Relaxed surfaces of CuAgPd4 (P-3m1)

Miller indices refer to the conventional cell with roughly a = 2.8 Å, c = 13.5 Å. A slab's termination, or an adsorbate's site, needn't be the most stable one. Unless it was free, the lattice is the bulk crystal's, which may come from another functional.

A (0001) slab (1 Ag, 1 Cu and 4 Pd atoms), relaxed in r2SCAN with the first 2 atoms held:
6
Lattice="2.761 0 0 -1.3805 2.3911 0 0 0 25.5113" pbc="T T F"
Pd 0 1.594 11.314
Pd 1.38 0.797 13.615
Pd 1.38 0.797 7.204
Cu 0 0 9.252
Ag 0 0 15.971
Pd 0 1.594 18.305

A (0001) slab (1 Ag, 1 Cu and 4 Pd atoms), relaxed in r2SCAN with the first 2 atoms held:
6
Lattice="2.761 0 0 -1.3805 2.3911 0 0 0 25.4637" pbc="T T F"
Cu 0 0 11.558
Pd 0 1.594 13.615
Pd 0 1.594 7.21
Pd 1.38 0.797 9.506
Pd 1.38 0.797 15.924
Ag 0 0 18.258

A (01-12) slab (5 Ag, 5 Cu and 20 Pd atoms), relaxed in r2SCAN:
30
Lattice="2.761 0 0 0 14.239 0 0 0 23.5285" pbc="T T F"
Ag 0 6.366 7.029
Pd 0 1.477 7.325
Pd 1.38 3.882 7.257
Pd 1.38 8.906 7.255
Pd 0 11.324 7.339
Cu 1.38 13.554 7.519
Ag 1.38 7.144 9.403
Pd 0 4.694 9.463
Cu 0 0.045 9.601
Pd 1.38 2.24 9.552
Pd 0 9.623 9.55
Pd 1.38 12.051 9.593
Pd 0 3.017 11.741
Pd 1.38 5.46 11.705
Cu 1.38 0.803 11.764
Ag 0 7.923 11.764
Pd 1.38 10.385 11.824
Pd 0 12.828 11.787
Cu 0 1.561 13.927
Pd 1.38 3.794 13.936
Pd 0 6.222 13.978
Pd 1.38 13.605 13.977
Ag 1.38 8.701 14.126
Pd 0 11.151 14.066
Cu 1.38 2.292 16.01
Pd 0 0.13 16.203
Pd 0 4.521 16.189
Pd 1.38 6.939 16.274
Pd 1.38 11.963 16.272
Ag 0 9.479 16.5

A (01-11) slab (10 Ag, 10 Cu and 40 Pd atoms), relaxed in r2SCAN:
60
Lattice="2.761 0 0 0 27.2468 0 0 0 26.1699" pbc="T T F"
Ag 0 6.804 7.187
Pd 0 23.048 7.62
Pd 1.38 9.208 7.75
Pd 1.38 25.353 8.084
Pd 0 11.542 8.187
Cu 0 0.197 8.661
Cu 1.38 13.688 8.694
Pd 1.38 2.327 8.81
Pd 0 15.837 8.767
Pd 1.38 18.208 9.037
Pd 0 4.671 9.097
Ag 0 20.684 9.126
Ag 1.38 7.085 9.6
Pd 1.38 23.148 9.926
Pd 0 9.501 10.129
Pd 0 25.553 10.427
Pd 1.38 11.877 10.525
Cu 1.38 0.497 10.829
Cu 0 14.065 10.85
Pd 0 2.663 11.136
Pd 1.38 16.229 11.078
Pd 0 18.652 11.337
Pd 1.38 5.048 11.51
Ag 1.38 21.053 11.667
Ag 0 7.466 12.043
Pd 0 23.498 12.273
Pd 1.38 9.88 12.492
Pd 1.38 25.91 12.728
Pd 0 12.285 12.813
Cu 0 0.839 13.085
Cu 1.38 14.463 13.085
Pd 1.38 3.016 13.441
Pd 0 16.64 13.357
Pd 1.38 19.045 13.678
Pd 0 5.428 13.897
Ag 0 21.459 14.127
Ag 1.38 7.872 14.503
Pd 1.38 23.877 14.66
Pd 0 10.274 14.833
Pd 0 26.263 15.034
Pd 1.38 12.697 15.092
Cu 1.38 1.182 15.341
Cu 0 14.86 15.32
Pd 1.38 17.049 15.645
Pd 0 3.372 15.743
Pd 0 19.425 16.041
Pd 1.38 5.777 16.244
Ag 1.38 21.84 16.57
Ag 0 8.242 17.044
Pd 1.38 10.718 17.132
Pd 0 24.254 17.073
Pd 0 13.089 17.403
Pd 1.38 26.599 17.36
Cu 0 1.482 17.509
Cu 1.38 15.237 17.475
Pd 0 17.383 17.983
Pd 1.38 3.572 18.086
Pd 1.38 19.717 18.42
Pd 0 5.877 18.55
Ag 0 22.121 18.983

A (01-13) slab (10 Ag, 10 Cu and 40 Pd atoms), relaxed in r2SCAN:
60
Lattice="2.761 0 0 0 30.4195 0 0 0 24.9423" pbc="T T F"
Ag 0 5.65 6.992
Pd 1.38 3.315 7.572
Pd 0 18.613 7.656
Pd 0 1.001 8.012
Pd 1.38 16.274 8.023
Cu 0 14.193 8.503
Cu 1.38 29.349 8.544
Pd 1.38 11.995 8.659
Pd 0 27.156 8.714
Pd 0 9.629 8.927
Ag 1.38 7.137 9.002
Pd 1.38 24.793 8.984
Ag 0 22.296 9.056
Pd 0 4.65 9.573
Pd 1.38 19.9 9.592
Pd 1.38 2.182 10.071
Pd 0 17.438 10.095
Cu 0 0.016 10.484
Cu 1.38 15.254 10.459
Pd 0 13.036 10.78
Pd 1.38 28.224 10.832
Pd 1.38 10.643 11.116
Pd 0 25.826 11.173
Ag 0 8.188 11.305
Ag 1.38 23.372 11.355
Pd 1.38 5.76 11.636
Pd 0 20.952 11.686
Pd 0 3.335 12.076
Pd 1.38 18.539 12.121
Cu 1.38 1.128 12.471
Cu 0 16.337 12.471
Pd 1.38 14.136 12.821
Pd 0 29.34 12.867
Pd 0 11.723 13.256
Pd 1.38 26.914 13.306
Ag 1.38 9.303 13.587
Ag 0 24.487 13.638
Pd 0 6.849 13.77
Pd 1.38 22.032 13.826
Pd 1.38 4.45 14.11
Pd 0 19.639 14.162
Cu 0 2.239 14.458
Cu 1.38 17.421 14.483
Pd 0 15.237 14.847
Pd 1.38 0.073 14.871
Pd 1.38 12.775 15.35
Pd 0 28.025 15.369
Ag 0 10.379 15.886
Ag 1.38 25.538 15.94
Pd 1.38 7.882 15.959
Pd 0 23.046 16.015
Pd 0 5.519 16.228
Pd 1.38 20.68 16.284
Cu 1.38 3.326 16.398
Cu 0 18.482 16.44
Pd 0 1.255 16.93
Pd 1.38 16.401 16.92
Pd 0 14.062 17.287
Pd 1.38 29.359 17.37
Ag 0 27.025 17.951
